Relaxed structures: Fm-3m NaF(100) on I41/a CaMoO4(001)

5 cells of NaF(100) on 2 of CaMoO4(001), with [031] along [110]; the film is strained by +2.5% and +2.5% in the plane and −0.7% along its normal. The learned potential PET-MAD placed the film on the substrate, for up to three pairs of terminations. DFT then relaxed up to 6 Å on each side of the interface, with the rest of the substrate held and the rest of the film rigid, and the same atoms of each slab alone.

The interface (14 Ca, 40 F, 14 Mo, 40 Na and 56 O atoms), relaxed in r2SCAN+rVV10:
164
Lattice="5.2092 5.2092 0 -5.2092 5.2092 0 0 0 50.4" pbc="T T F"
O -0.882 1.164 6.755
O 0.876 4.057 6.753
O -0.882 6.373 6.755
O 0.876 9.266 6.753
Mo -0.004 0.004 7.728
Mo -0.004 5.213 7.728
Ca 2.602 2.605 7.781
Ca 2.602 7.814 7.781
O -1.286 4.317 8.631
O 3.923 4.317 8.631
O -3.926 6.103 8.632
O 1.283 6.103 8.632
O -1.254 1.758 9.567
O 1.255 3.451 9.569
O -1.254 6.967 9.567
O 1.255 8.66 9.569
Mo 0 2.604 10.509
Ca -2.607 5.21 10.505
Ca 2.603 5.21 10.505
Mo 0 7.814 10.509
O 0.802 1.357 11.481
O -0.803 3.852 11.481
O 0.802 6.566 11.481
O -0.803 9.061 11.481
O -3.404 3.867 12.39
O 1.805 3.866 12.39
O -1.805 6.552 12.39
O 3.404 6.552 12.39
Ca 0 0 13.358
Mo -2.605 2.605 13.358
Mo 2.605 2.605 13.358
Ca 0 5.209 13.358
O 1.343 1.805 14.326
O -1.343 3.404 14.326
O 1.343 7.015 14.326
O -1.343 8.613 14.326
O -3.866 4.41 15.216
O 1.343 4.41 15.216
O -1.343 6.008 15.216
O 3.866 6.008 15.216
Ca 0 2.605 16.184
Mo -2.605 5.209 16.184
Mo 2.605 5.209 16.184
Ca 0 7.814 16.184
O -1.805 3.947 17.152
O 3.404 3.947 17.152
O -3.404 6.471 17.152
O 1.805 6.471 17.152
O -0.799 1.262 18.043
O 0.799 3.947 18.043
O -0.799 6.471 18.043
O 0.799 9.156 18.043
Mo 0 0 19.01
Ca -2.605 2.605 19.01
Ca 2.605 2.605 19.01
Mo 0 5.209 19.01
O -1.262 4.41 19.979
O 3.947 4.41 19.979
O -3.947 6.008 19.979
O 1.262 6.008 19.979
O -1.239 1.786 20.899
O 1.24 3.422 20.897
O -1.233 7.008 20.858
O 1.233 8.618 20.857
Ca -2.604 5.207 21.801
Mo 0.001 7.812 21.845
Mo 0.002 2.603 21.87
Ca 2.606 5.207 21.87
O 0.873 1.385 22.836
O -0.876 3.813 22.837
O 0.869 6.588 22.807
O -0.867 9.036 22.807
O -3.497 3.997 23.613
O -1.709 6.417 23.614
O 1.721 3.853 23.754
O 3.48 6.55 23.773
Mo -2.51 2.803 24.513
Mo -2.703 7.61 24.508
Ca 5.039 5.085 24.74
Ca 0.176 5.322 24.737
O 1.379 1.534 25.542
O -1.377 3.666 25.544
O 1.507 7.321 25.588
O -1.521 8.319 25.582
F 4.455 5.118 27.011
F 0.803 5.253 26.976
Na 0.01 7.836 27.452
Na 2.035 3.449 27.58
Na 3.213 6.944 27.586
Na -1.147 4.547 27.768
Na -4.011 5.851 27.768
F -3.227 3.682 27.896
F -1.932 6.717 27.887
F 0.019 2.591 27.974
F 2.16 3.7 29.938
F 3.097 6.702 29.943
Na 4.229 4.694 29.988
Na 1.029 5.71 29.99
Na -2.04 6.768 30.049
F 0.023 7.807 29.971
Na 0.023 2.595 30.091
Na -3.119 3.634 30.054
F -1.006 4.673 30.073
F -4.15 5.729 30.074
F 0.027 2.598 32.316
F -3.097 3.624 32.308
Na 2.118 3.652 32.269
Na -1.02 4.685 32.31
F 4.196 4.681 32.281
Na -4.136 5.72 32.31
F 1.067 5.723 32.281
F -2.058 6.78 32.307
Na 3.145 6.751 32.271
Na 0.026 7.807 32.277
Na 0.027 2.598 34.565
Na -3.098 3.639 34.565
F 2.111 3.64 34.565
F -1.014 4.681 34.565
Na 4.195 4.681 34.565
F -4.14 5.723 34.565
Na 1.069 5.723 34.565
Na -2.056 6.765 34.565
F 3.153 6.765 34.565
F 0.027 7.807 34.565
F 0.027 2.598 36.823
F -3.098 3.639 36.823
Na 2.111 3.64 36.823
Na -1.014 4.681 36.823
F 4.195 4.681 36.823
Na -4.14 5.723 36.823
F 1.069 5.723 36.823
F -2.056 6.765 36.823
Na 3.153 6.765 36.823
Na 0.027 7.807 36.823
Na 0.027 2.598 39.081
Na -3.098 3.639 39.081
F 2.111 3.64 39.081
F -1.014 4.681 39.081
Na 4.195 4.681 39.081
F -4.14 5.723 39.081
Na 1.069 5.723 39.081
Na -2.056 6.765 39.081
F 3.153 6.765 39.081
F 0.027 7.807 39.081
F 0.033 2.601 41.352
F -3.093 3.643 41.352
Na 2.117 3.643 41.356
Na -1.009 4.685 41.356
F 4.2 4.685 41.352
Na -4.134 5.727 41.356
F 1.075 5.726 41.352
F -2.051 6.768 41.352
Na 3.159 6.769 41.356
Na 0.033 7.81 41.356
Na 0.027 2.596 43.614
Na -3.099 3.638 43.614
F 2.111 3.638 43.645
F -1.014 4.68 43.645
Na 4.194 4.679 43.614
F -4.14 5.722 43.645
Na 1.068 5.721 43.614
Na -2.057 6.763 43.614
F 3.153 6.763 43.645
F 0.028 7.805 43.645

The strained slab of Fm-3m NaF(100) alone (40 F and 40 Na atoms), relaxed in r2SCAN+rVV10:
80
Lattice="5.2092 5.2092 0 -5.2092 5.2092 0 0 0 30.24" pbc="T T F"
F 0.029 2.593 7.161
F -3.096 3.635 7.163
Na 2.11 3.634 7.193
Na -1.012 4.679 7.195
F 4.195 4.676 7.161
Na -4.14 5.715 7.193
F 1.071 5.719 7.162
F -2.054 6.761 7.163
Na 3.152 6.759 7.191
Na 0.029 7.804 7.193
Na 0.028 2.593 9.45
Na -3.095 3.637 9.453
F 2.112 3.637 9.457
F -1.013 4.68 9.458
Na 4.193 4.676 9.451
F -4.139 5.72 9.457
Na 1.07 5.721 9.453
Na -2.056 6.764 9.453
F 3.155 6.762 9.457
F 0.029 7.806 9.456
F 0.03 2.596 11.727
F -3.095 3.64 11.729
Na 2.112 3.638 11.728
Na -1.015 4.681 11.729
F 4.198 4.678 11.728
Na -4.138 5.72 11.728
F 1.072 5.724 11.728
F -2.055 6.766 11.728
Na 3.153 6.764 11.728
Na 0.026 7.811 11.729
Na 0.031 2.598 13.999
Na -3.095 3.64 13.999
F 2.115 3.64 13.999
F -1.011 4.681 13.999
Na 4.198 4.682 13.999
F -4.136 5.723 13.999
Na 1.073 5.723 13.999
Na -2.053 6.765 13.999
F 3.156 6.765 13.999
F 0.031 7.807 13.999
F 0.031 2.598 16.257
F -3.095 3.64 16.257
Na 2.115 3.64 16.257
Na -1.011 4.681 16.257
F 4.198 4.682 16.257
Na -4.136 5.723 16.257
F 1.073 5.723 16.257
F -2.053 6.765 16.257
Na 3.156 6.765 16.257
Na 0.031 7.807 16.257
Na 0.031 2.598 18.515
Na -3.095 3.64 18.515
F 2.115 3.64 18.515
F -1.011 4.681 18.515
Na 4.198 4.682 18.515
F -4.136 5.723 18.515
Na 1.073 5.723 18.515
Na -2.053 6.765 18.515
F 3.156 6.765 18.515
F 0.031 7.807 18.515
F 0.036 2.601 20.787
F -3.089 3.643 20.787
Na 2.12 3.643 20.791
Na -1.005 4.685 20.791
F 4.204 4.685 20.787
Na -4.131 5.727 20.791
F 1.078 5.727 20.787
F -2.047 6.768 20.787
Na 3.162 6.769 20.791
Na 0.037 7.811 20.791
Na 0.03 2.596 23.049
Na -3.095 3.638 23.049
Na 4.197 4.68 23.049
Na 1.072 5.721 23.049
Na -2.054 6.763 23.049
F 2.115 3.638 23.079
F -1.011 4.68 23.079
F -4.136 5.722 23.079
F 3.156 6.764 23.079
F 0.031 7.806 23.079
